Relaxed surfaces of Cs3ScTe3 (C2/m)

Miller indices refer to the conventional cell with roughly a = 10.1 Å, b = 15.2 Å, c = 9.1 Å, beta = 101.0°. A slab's termination, or an adsorbate's site, needn't be the most stable one. Unless it was free, the lattice is the bulk crystal's, which may come from another functional.

A (11-1) slab (12 Cs, 4 Sc and 12 Te atoms), relaxed in r2SCAN+rVV10:
28
Lattice="8.9457 0 0 4.5124 11.2728 0 0 0 27.6332" pbc="T T F"
Cs 8.383 1.006 8.344
Te 6.624 4.409 8.568
Cs 8.708 10.217 8.694
Cs 2.505 5.993 8.855
Te 5.137 8.845 9.332
Te 2.569 2.319 9.599
Sc 6.454 6.627 10.279
Sc 5.028 3.12 10.498
Te 8.868 7.41 11.339
Te 6.26 0.882 11.497
Cs 7.18 10.805 12.173
Cs 8.886 3.63 12.26
Te 4.887 5.33 12.264
Cs 12.027 8.872 12.707
Cs 7.134 7.28 14.927
Cs 5.762 1.249 15.373
Te 5.328 10.822 15.369
Cs 3.035 5.347 15.46
Te 8.388 3.997 16.136
Te 10.293 8.742 16.294
Sc 9.62 1.759 17.135
Sc 12.707 9.525 17.355
Te 3.133 2.56 18.034
Te 5.078 7.307 18.301
Cs 7.71 10.159 18.779
Cs 10.452 5.935 18.939
Te 8.025 0.47 19.065
Cs 6.265 3.873 19.289

A (001) slab (12 Cs, 4 Sc and 12 Te atoms), relaxed in r2SCAN+rVV10:
28
Lattice="8.9457 0 0 -3.2432 8.3371 0 0 0 34.6615" pbc="T T F"
Cs 7.466 2.031 8.54
Cs 2.68 4.044 9.505
Te 6.172 4.972 10.245
Te 2.536 7.647 10.239
Te 0.94 1.196 11.28
Sc 5.005 7.197 11.36
Cs -0.075 6.177 12.726
Cs 5.709 2.104 12.879
Sc 0.756 1.097 14.104
Te 4.862 7.102 14.188
Te -0.49 3.205 15.317
Te 3.136 0.661 15.376
Cs 3.068 4.474 16.078
Cs 6.321 0.538 17.336
Cs -1.809 6.059 17.326
Cs 1.444 2.123 18.584
Te 5.003 3.392 19.344
Te 1.376 5.936 19.286
Te 5.353 7.832 20.474
Sc 3.756 5.501 20.558
Cs -1.197 4.493 21.782
Cs 4.588 0.42 21.935
Sc 5.21 7.738 23.302
Te 3.573 5.401 23.381
Te 7.286 1.625 24.416
Te -1.267 7.287 24.422
Cs 1.832 2.553 25.156
Cs 5.992 4.566 26.122

A (011) slab (18 Cs, 6 Sc and 18 Te atoms), relaxed in r2SCAN+rVV10:
42
Lattice="10.1008 0 0 -2.108 17.3675 0 0 0 26.9772" pbc="T T F"
Te 7.49 0.87 8.616
Te 7.257 9.645 8.716
Cs 2.739 15.725 8.664
Te 3.536 6.809 8.979
Sc 6.19 7.208 9.018
Cs -1.488 13.078 8.976
Cs 0.043 3.28 9.674
Cs 4.786 3.173 9.83
Cs 3.909 10.839 10.064
Cs 0.333 8.1 10.261
Te -0.601 16.676 10.38
Sc 6.614 16.762 10.523
Te 5.512 14.235 10.632
Te 7.448 5.725 10.91
Te 0.552 11.714 11.855
Cs 7.625 9.397 12.584
Te 2.341 3.192 12.767
Sc 1.379 0.633 12.882
Cs 3.987 6.568 12.872
Te 8.687 0.686 13.054
Cs 2.909 14.395 13.414
Cs 8.026 14.061 13.563
Te 4.356 10.404 13.924
Cs 9.057 4.522 14.105
Sc 1.563 10.457 14.095
Te 0.602 7.897 14.21
Cs 5.418 1.692 14.393
Te 0.282 16.742 15.123
Te 5.595 5.365 16.067
Te 5.423 14.222 16.345
Sc 4.321 11.695 16.455
Te 1.435 11.781 16.597
Cs 2.609 2.989 16.716
Cs 9.134 0.251 16.913
Cs 8.257 7.916 17.147
Cs 2.9 7.809 17.303
Sc 6.853 3.881 17.959
Te 9.507 4.28 17.999
Cs 2.323 15.379 18.001
Te 5.786 1.445 18.262
Cs 8.196 12.731 18.314
Te 5.553 10.22 18.361

A (13-2) slab (24 Cs, 8 Sc and 24 Te atoms), relaxed in r2SCAN+rVV10 with the first 24 atoms held:
56
Lattice="12.1132 0 0 0.8205 16.8347 0 0 0 31.6914" pbc="T T F"
Te 1.976 13.686 13.246
Cs 10.563 15.245 13.472
Te 1.413 7.88 13.57
Sc 8.314 10.472 13.726
Cs 5.831 14.277 13.789
Cs 1.375 4.143 14.56
Sc 11.005 7.949 14.622
Te 5.794 10.541 14.779
Cs 8.756 3.176 14.876
Te 5.23 4.735 15.102
Te 10.4 10.523 15.629
Cs 2.249 11.016 15.835
Cs 2.504 16.615 15.856
Te 5.645 0.273 16.062
Te 10.816 6.062 16.589
Cs 7.289 7.62 16.815
Te 10.252 0.255 16.913
Sc 5.04 2.848 17.069
Cs 2.557 6.653 17.132
Cs 11.035 13.354 17.903
Sc 7.731 0.324 17.965
Te 2.52 2.917 18.122
Cs 6.303 12.386 18.219
Te 2.776 13.945 18.445
Cs 1.915 0.243 7.38
Te 11.574 2.796 8.196
Cs 8.424 15.351 9.344
Te 12.225 15.219 9.528
Sc 10.982 1.13 10.223
Te 4.776 15.462 10.196
Cs 10.702 5.04 10.95
Cs 4.691 11.781 11.124
Sc 2.249 15.563 11.295
Te 8.536 1.596 11.428
Cs 11.899 11.035 11.654
Te 8.434 12.417 11.802
Te 0.855 1.289 12.303
Cs 4.89 1.792 12.324
Cs 5.071 7.448 12.681
Te 8.896 7.876 12.752
Te 7.149 2.921 18.939
Cs 10.974 3.348 19.011
Cs 11.155 9.005 19.367
Te 3.077 9.507 19.388
Te 8.432 15.214 19.89
Cs 4.967 16.596 20.038
Te 7.51 9.2 20.264
Sc 2.503 12.068 20.396
Cs 12.174 15.85 20.567
Cs 5.343 5.757 20.741
Sc 5.063 9.667 21.469
Te 12.09 12.169 21.495
Te 4.641 12.412 22.163
Cs 8.442 12.28 22.347
Te 4.471 8 23.495
Cs 2.017 10.553 24.311

A (13-1) slab (18 Cs, 6 Sc and 18 Te atoms), relaxed in r2SCAN+rVV10 with the first 18 atoms held:
42
Lattice="12.1424 0 0 2.1691 13.5872 0 0 0 31.1732" pbc="T T F"
Te 5.653 12.313 13.278
Te 10.828 12.445 13.363
Te 8.977 7.525 13.678
Te 2.01 7.657 13.763
Te 5.378 4.627 14.45
Cs 11.568 4.795 14.559
Cs 2.169 11.474 14.719
Sc 7.388 6.292 15.528
Cs 2.747 1.846 15.599
Sc 3.599 6.474 15.646
Cs 8.24 10.92 15.574
Cs 8.818 1.292 16.454
Cs 11.561 7.971 16.615
Te 5.609 8.139 16.723
Te 8.977 5.109 17.41
Te 2.01 5.241 17.496
Te 0.159 0.321 17.81
Te 5.334 0.453 17.896
Cs 12.157 0.919 7.868
Te 8.795 1.012 9.461
Te 3.416 1.291 9.581
Cs 8.179 12.16 10.163
Te 2.198 11.644 10.463
Sc 4.075 13.515 11.42
Cs 2.667 4.399 11.533
Sc 12.469 13.565 11.456
Cs 11.612 9.225 11.597
Cs 6.311 1.708 12.293
Cs 5.425 8.687 12.534
Te 12.232 1.716 12.643
Te 10.897 11.05 18.53
Cs 5.562 4.079 18.639
Cs 4.676 11.059 18.88
Cs 11.517 3.541 19.576
Cs 8.32 8.367 19.641
Sc 12.83 12.789 19.718
Sc 9.081 12.839 19.753
Te 8.789 1.122 20.71
Cs 2.809 0.606 21.01
Te 7.571 11.475 21.592
Te 2.192 11.754 21.712
Cs 10.973 11.847 23.305

A (22-1) slab (18 Cs, 6 Sc and 18 Te atoms), relaxed in r2SCAN+rVV10:
42
Lattice="8.9457 0 0 3.3223 18.9158 0 0 0 29.2967" pbc="T T F"
Te 6.673 11.727 8.559
Cs 3.916 9.068 8.688
Te 8.772 7.476 9.162
Cs 8.874 14.384 9.608
Cs 1.427 4.112 9.904
Sc 8.263 10.102 10.048
Te 4.564 5.783 10.542
Cs 6.194 2.314 10.835
Te 10.61 11.345 10.818
Sc 7.011 6.817 11.245
Cs 4.949 12.673 11.709
Te 2.642 1.033 11.933
Te 6.853 9.364 12.437
Cs 1.919 7.923 12.812
Cs 3.418 17.2 12.797
Te 8.225 4.981 12.897
Te 7.341 15.563 13.121
Sc 7.251 18.34 13.731
Cs 4.621 4.031 13.852
Cs 9.155 12.231 14.181
Te 6.384 0.517 14.25
Te 3.425 14.117 15.047
Cs 0.654 2.403 15.116
Cs 5.188 10.603 15.444
Sc 5.88 15.21 15.566
Te 5.79 17.987 16.176
Te 10.529 9.653 16.4
Cs 7.89 6.711 16.484
Cs 9.713 16.35 16.5
Te 2.956 5.27 16.86
Te 7.167 13.601 17.363
Cs 4.86 1.961 17.587
Sc 2.798 7.817 18.052
Te 8.145 3.29 18.479
Cs 3.615 12.32 18.462
Te 5.245 8.851 18.755
Sc 1.546 4.532 19.249
Cs 8.382 10.522 19.393
Cs 0.935 0.25 19.689
Te 9.983 7.158 20.134
Cs 5.893 5.566 20.609
Te 3.136 2.907 20.738

A (22-1) slab (30 Cs, 10 Sc and 30 Te atoms), relaxed in r2SCAN+rVV10:
70
Lattice="8.9457 0 0 3.3223 18.9158 0 0 0 37.3543" pbc="T T F"
Te 6.746 11.69 8.421
Cs 4.041 9.002 8.656
Te 8.665 7.4 9.138
Cs 8.972 14.326 9.49
Cs 1.401 4.116 9.973
Sc 8.28 10.066 9.963
Te 4.518 5.785 10.684
Te 10.653 11.266 10.714
Cs 6.191 2.363 10.959
Sc 6.977 6.831 11.302
Cs 4.967 12.739 11.511
Te 2.649 1.139 12.005
Te 6.844 9.43 12.371
Cs 1.895 7.947 12.757
Cs 3.343 17.34 12.776
Te 7.389 15.614 12.944
Te 8.215 5.042 12.995
Sc 7.286 18.358 13.701
Cs 4.635 4.037 14.036
Cs 9.163 12.238 14.058
Te 6.355 0.567 14.427
Te 3.396 14.147 14.786
Cs 0.598 2.446 15.223
Sc 5.861 15.192 15.326
Cs 5.116 10.622 15.36
Te 5.742 17.925 16.04
Te 10.479 9.607 16.357
Cs 7.759 6.847 16.491
Cs 9.708 16.309 16.686
Te 2.912 5.194 17.074
Te 7.078 13.547 17.14
Cs 4.709 1.692 17.924
Sc 2.8 7.853 18.024
Cs 3.478 12.468 18.228
Te 7.844 3.576 18.576
Te 5.208 8.918 18.778
Cs 0.629 0.025 19.126
Sc 1.306 4.641 19.33
Cs 8.343 10.802 19.43
Te 9.296 17.862 20.214
Te 10.139 7.3 20.281
Cs 6.666 15.101 20.669
Cs 5.293 5.646 20.863
Te 2.573 2.886 20.998
Te 10.632 13.484 21.314
Cs 7.936 1.871 21.994
Sc 10.513 16.217 22.029
Cs 3.508 10.047 22.132
Te 4.033 17.262 22.568
Te 6.697 11.926 22.927
Cs 3.889 0.255 23.296
Cs 8.416 8.456 23.318
Sc 9.088 13.051 23.653
Te 4.837 7.452 24.359
Te 8.985 15.795 24.41
Cs 2.211 4.546 24.597
Cs 4.085 14.069 24.578
Te 6.208 3.064 24.983
Te 10.402 11.355 25.35
Cs 11.408 18.67 25.843
Sc 6.074 5.663 26.052
Cs 6.861 10.13 26.395
Te 2.398 1.227 26.64
Te 8.533 6.708 26.67
Sc 4.772 2.428 27.391
Cs 2.705 8.377 27.382
Cs 7.403 17.084 27.864
Te 4.387 5.093 28.216
Cs 9.011 3.491 28.699
Te 6.306 0.803 28.933

A (13-3) slab (30 Cs, 10 Sc and 30 Te atoms), relaxed in r2SCAN+rVV10:
70
Lattice="16.8546 0 0 8.4903 15.3659 0 0 0 29.5604" pbc="T T F"
Cs 12.088 6.676 8.392
Te 12.16 2.993 8.634
Te 7.008 10.072 8.558
Cs 8.917 13.232 8.812
Sc 12.11 0.366 9.115
Cs 15.861 2.91 9.337
Cs 5.636 6.828 9.259
Te 11.653 10.262 9.431
Te 18.298 14.523 9.78
Sc 9.054 9.398 10.223
Cs 20.882 11.551 10.306
Te 22.757 14.94 10.554
Te 9.04 6.678 10.702
Cs 9.012 2.965 10.848
Te 14.928 6.259 10.892
Cs 3.368 2.893 11.076
Te 11.604 14.579 11.207
Cs 16.108 9.8 11.387
Sc 11.574 11.874 11.71
Te 19.567 6.805 11.798
Cs 15.384 14.317 12.086
Cs 13.424 3.036 12.393
Sc 17.006 5.829 12.608
Te 9.047 10.982 12.579
Cs 11.907 7.769 12.976
Te 17.138 3.137 13.093
Te 6.108 2.696 13.44
Cs 8.395 14.786 13.374
Cs 19.598 14.81 13.42
Te 13.443 11.287 13.644
Te 19.089 11.088 13.657
Cs 7.277 6.357 14.071
Sc 19.29 8.402 14.13
Te 10.434 3.302 14.589
Cs 22.877 11.098 14.644
Cs 12.853 14.938 14.916
Te 16.806 7.368 14.972
Sc 7.949 2.269 15.431
Cs 3.108 4.314 15.49
Te 22.287 14.75 15.916
Te 16.641 14.948 15.903
Te 21.132 7.975 16.12
Cs 16.132 11.227 16.141
Cs 10.481 11.251 16.186
Te 10.102 7.534 16.468
Cs 15.333 2.902 16.584
Sc 10.234 4.841 16.953
Te 9.828 15.055 16.981
Cs 13.816 7.635 17.168
Cs 20.346 11.719 17.475
Te 7.672 3.865 17.762
Sc 24.157 14.162 17.85
Cs 11.132 0.871 18.173
Te 7.272 11.458 18.353
Cs 7.017 7.778 18.484
Te 12.312 4.411 18.668
Cs 18.228 7.706 18.712
Te 18.2 3.993 18.858
Te 12.973 11.096 19.006
Sc 1.332 1.273 19.337
Cs 14.848 14.486 19.255
Te 17.432 11.514 19.781
Te 15.587 0.408 20.129
Cs 11.379 7.761 20.223
Cs 4.749 3.843 20.301
Sc 15.13 10.305 20.446
Cs 9.958 12.805 20.749
Te 15.08 7.678 20.926
Te 3.378 0.599 21.003
Cs 15.152 3.994 21.169
